Relaxed structures: Fm-3m Al(100) on I4/mcm Hf2Si(001)

5 cells of Al(100) on 1 of Hf2Si(001), with [031] along [100]; the film is strained by +4.0% and +4.0% in the plane and −3.7% along its normal. The learned potential PET-MAD placed the film on the substrate, for up to three pairs of terminations. DFT then relaxed up to 6 Å on each side of the interface, with the rest of the substrate held and the rest of the film rigid, and the same atoms of each slab alone.

The interface (Al30Hf20Si10), relaxed in r2SCAN+rVV10:
60
Lattice="6.5379 0 0 0 6.5379 0 0 0 38.4" pbc="T T F"
Si 6.536 0.005 7.543
Si 3.271 3.27 7.542
Hf 2.174 1.095 8.682
Hf 5.445 2.179 8.688
Hf 1.094 4.365 8.679
Hf 4.362 5.445 8.68
Si 0.001 0 9.992
Si 3.267 3.271 9.992
Hf 4.286 1.019 11.264
Hf 1.018 2.25 11.267
Hf 5.519 4.287 11.265
Hf 2.249 5.52 11.268
Si 0 0 12.578
Si 3.269 3.269 12.578
Hf 2.246 1.023 13.867
Hf 5.515 2.246 13.867
Hf 1.023 4.292 13.867
Hf 4.292 5.515 13.867
Si 0 0 15.163
Si 3.269 3.269 15.151
Hf 4.301 1.018 16.469
Hf 1.017 2.236 16.469
Hf 5.521 4.301 16.469
Hf 2.236 5.521 16.469
Si 3.269 3.269 17.692
Si 0 0 17.813
Hf 2.284 1.081 18.974
Hf 5.457 2.284 18.973
Hf 1.081 4.254 18.974
Hf 4.253 5.457 18.974
Al 3.269 3.269 20.974
Al 4.519 0.698 21.21
Al 0.698 2.02 21.21
Al 5.84 4.519 21.21
Al 2.019 5.841 21.21
Al 0 0.001 23.108
Al 2.621 1.333 23.09
Al 5.205 2.622 23.09
Al 1.332 3.918 23.09
Al 3.917 5.206 23.09
Al 4.578 0.644 25.032
Al 0.643 1.961 25.032
Al 3.269 3.27 25.035
Al 5.895 4.579 25.032
Al 1.96 5.896 25.032
Al 0 0.001 26.978
Al 2.615 1.309 26.978
Al 5.23 2.616 26.978
Al 1.308 3.924 26.978
Al 3.923 5.231 26.978
Al 4.575 0.653 28.922
Al 0.653 1.961 28.922
Al 3.268 3.268 28.922
Al 5.883 4.576 28.922
Al 1.96 5.883 28.922
Al 2.613 1.306 30.886
Al 5.228 2.614 30.886
Al 1.305 3.921 30.886
Al 3.92 5.229 30.886
Al 6.535 6.536 30.886

The strained slab of Fm-3m Al(100) alone (Al30), relaxed in r2SCAN+rVV10:
30
Lattice="6.5379 0 0 0 6.5379 0 0 0 23.04" pbc="T T F"
Al 4.575 0.656 6.635
Al 0.652 1.964 6.635
Al 3.267 3.272 6.635
Al 5.882 4.579 6.635
Al 1.96 5.887 6.635
Al 6.537 0.003 8.6
Al 2.614 1.31 8.6
Al 5.229 2.618 8.6
Al 1.306 3.925 8.6
Al 3.922 5.233 8.6
Al 4.577 0.659 10.542
Al 0.654 1.966 10.542
Al 3.269 3.274 10.542
Al 5.885 4.581 10.542
Al 1.962 5.889 10.542
Al 0 0.007 12.497
Al 2.616 1.314 12.497
Al 5.231 2.622 12.497
Al 1.308 3.929 12.497
Al 3.923 5.237 12.497
Al 4.576 0.659 14.441
Al 0.653 1.966 14.441
Al 3.268 3.274 14.441
Al 5.883 4.581 14.441
Al 1.961 5.889 14.441
Al 6.536 0.004 16.405
Al 2.613 1.312 16.405
Al 5.228 2.619 16.405
Al 1.306 3.927 16.405
Al 3.921 5.234 16.405

The interface (Al30Hf20Si10), relaxed in r2SCAN+rVV10:
60
Lattice="6.5379 0 0 0 6.5379 0 0 0 38.4" pbc="T T F"
Si 3.275 3.272 7.491
Hf 2.204 1.096 8.703
Hf 5.445 2.21 8.71
Hf 1.098 4.335 8.702
Hf 4.327 5.446 8.708
Si 0.001 0 9.901
Si 3.268 3.27 9.963
Hf 4.293 1.018 11.203
Hf 1.019 2.244 11.206
Hf 5.521 4.294 11.205
Hf 2.244 5.521 11.208
Si 0.001 0 12.501
Si 3.271 3.269 12.535
Hf 2.246 1.023 13.808
Hf 5.515 2.246 13.808
Hf 1.023 4.292 13.808
Hf 4.292 5.515 13.808
Si 0 0 15.096
Si 3.269 3.269 15.083
Hf 4.293 1.025 16.396
Hf 1.025 2.245 16.396
Hf 5.512 4.293 16.396
Hf 2.245 5.513 16.396
Si 0 0 17.675
Si 3.269 3.269 17.661
Hf 2.203 1.024 18.94
Hf 5.514 2.203 18.94
Hf 1.023 4.334 18.94
Hf 4.334 5.514 18.94
Si 3.268 3.269 20.118
Al 6.537 0 20.756
Al 4.052 1.083 21.18
Al 1.081 2.485 21.18
Al 5.454 4.054 21.18
Al 2.483 5.455 21.18
Al 3.266 3.269 23.005
Al 1.914 0.71 23.113
Al 5.826 1.918 23.113
Al 0.707 4.621 23.113
Al 4.617 5.829 23.113
Al 6.535 0.001 25.041
Al 3.892 1.31 25.034
Al 1.306 2.643 25.034
Al 5.225 3.896 25.034
Al 2.64 5.229 25.034
Al 1.958 0.655 26.968
Al 5.88 1.962 26.968
Al 3.265 3.27 26.968
Al 0.65 4.577 26.968
Al 4.573 5.885 26.968
Al 6.533 0.003 28.912
Al 3.918 1.31 28.912
Al 1.303 2.618 28.912
Al 5.226 3.925 28.912
Al 2.611 5.233 28.912
Al 1.955 0.657 30.876
Al 5.878 1.965 30.876
Al 3.263 3.272 30.876
Al 0.648 4.58 30.876
Al 4.571 5.888 30.876

The interface (Al30Hf20Si10), relaxed in r2SCAN+rVV10:
60
Lattice="6.5379 0 0 0 6.5379 0 0 0 35.84" pbc="T T F"
Hf 4.332 1.062 6.66
Hf 1.061 2.208 6.664
Hf 5.475 4.332 6.664
Hf 2.209 5.481 6.666
Si 6.537 0 7.883
Si 3.27 3.268 7.883
Hf 2.243 1.027 9.139
Hf 5.511 2.243 9.141
Hf 1.025 4.297 9.138
Hf 4.296 5.51 9.14
Si 0.002 0 10.449
Si 3.27 3.268 10.449
Hf 4.292 1.023 11.748
Hf 1.023 2.246 11.748
Hf 5.515 4.292 11.748
Hf 2.246 5.515 11.748
Si 0.002 0 13.022
Si 3.271 3.269 13.025
Hf 2.25 1.027 14.328
Hf 5.515 2.248 14.328
Hf 1.03 4.293 14.329
Hf 4.295 5.512 14.329
Si 0.005 0 15.578
Si 3.275 3.272 15.606
Hf 4.312 1.052 16.882
Hf 1.06 2.231 16.883
Hf 5.5 4.306 16.884
Hf 2.238 5.492 16.886
Si 0.009 0 18.032
Si 3.287 3.281 18.162
Al 2.371 1.037 19.199
Al 5.562 2.314 19.178
Al 1.039 4.169 19.21
Al 4.234 5.561 19.194
Al 0.091 6.486 20.432
Al 3.26 3.284 20.985
Al 5.715 4.304 21.335
Al 4.463 0.901 21.371
Al 0.836 2.195 21.384
Al 2.346 5.787 21.367
Al 0.105 0.017 23.196
Al 2.683 1.377 23.333
Al 1.435 3.994 23.319
Al 5.308 2.621 23.371
Al 4.061 5.243 23.356
Al 4.679 0.689 25.234
Al 0.756 1.997 25.234
Al 3.371 3.304 25.234
Al 5.986 4.612 25.234
Al 2.064 5.92 25.234
Al 0.101 0.034 27.178
Al 2.716 1.341 27.178
Al 5.332 2.649 27.178
Al 1.409 3.956 27.178
Al 4.024 5.264 27.178
Al 4.676 0.687 29.142
Al 0.754 1.994 29.142
Al 3.369 3.302 29.142
Al 5.984 4.609 29.142
Al 2.061 5.917 29.142
